Relaxed structures from a DFT study of the aqueous cleavage of the Si-O bond of Si(OH)3-OSiH3 (a cluster model of SiO2) by NH3; 3 further explicit waters

They can include metastable forms and fragments. Learned potentials proposed many of the starting structures.

The reactants' complex (15 H, 1 N, 7 O and 2 Si atoms, singlet), relaxed in B3LYP-D4 in a continuum of water:
25
pbc="F F F"
O 0.914 -0.475 -2.012
Si -0.339 -1.249 -1.273
O -1.411 -0.277 -0.616
O -0.912 -2.181 -2.521
O 0.288 -2.304 -0.165
Si 0.42 -2.748 1.404
N -1.156 2.286 -1.216
O 1.477 1.165 1.846
O -1.168 0.604 1.837
O 1.643 1.86 -0.761
H 1.242 0.353 -1.588
H -1.444 2.528 -2.169
H -1.644 -2.779 -2.314
H -0.87 -2.576 2.118
H 0.816 -4.176 1.455
H 1.458 -1.936 2.089
H -0.134 2.43 -1.112
H -1.347 1.239 -1.009
H -1.66 2.884 -0.554
H 0.515 0.92 1.909
H 1.955 0.34 2.019
H -1.495 -0.054 2.467
H -1.295 0.198 0.921
H 1.671 1.636 0.208
H 2.477 2.311 -0.96

The products' complex (15 H, 1 N, 7 O and 2 Si atoms, singlet), relaxed in B3LYP-D4 in a continuum of water:
25
pbc="F F F"
O -1.918 0.883 -1.521
Si -0.675 -0.134 -1.267
O 0.472 0.239 -2.36
O -0.229 -0.422 0.214
O 2.208 -0.366 0.945
Si 2.616 0.757 2.082
N -1.343 -1.747 -1.932
O -3.43 1.52 0.596
O -1.363 0.862 2.236
O 2.996 -0.382 -1.672
H -2.526 1.103 -0.761
H 2.857 -0.42 -0.694
H 1.22 -0.409 0.661
H 2.012 0.437 3.402
H 4.093 0.741 2.205
H 2.17 2.118 1.683
H -2.14 -2.093 -1.382
H -1.671 -1.667 -2.904
H -0.636 -2.493 -1.921
H -2.777 1.287 1.306
H -4.178 0.918 0.729
H -0.914 0.342 1.505
H -1.53 0.221 2.942
H 1.414 -0.02 -2.164
H 3.273 -1.276 -1.926

An intermediate (15 H, 1 N, 7 O and 2 Si atoms, singlet), relaxed in B3LYP-D4 in a continuum of water:
25
pbc="F F F"
O 1.365 -1.163 0.11
Si -0.22 -1.238 -0.476
O -0.961 0.164 -0.961
O -1.11 -2.639 -0.23
O 0.264 -1.679 -2.074
Si 0.231 -0.947 -3.53
N -0.716 -0.853 1.436
O 0.203 2.533 2.369
O 2.292 0.957 1.576
O -1.969 1.979 0.813
H 2.019 -1.353 -0.579
H -1.343 0.793 -0.303
H -1.121 -3.207 -1.015
H -1.156 -0.703 -4.01
H 0.953 0.354 -3.525
H 0.903 -1.84 -4.51
H -1.729 -0.782 1.567
H -0.308 0.013 1.797
H -0.394 -1.607 2.048
H 0.974 1.983 2.079
H 0.508 3.451 2.308
H 2.751 0.586 2.345
H 1.982 0.172 1.06
H -1.192 2.243 1.369
H -2.224 2.783 0.336
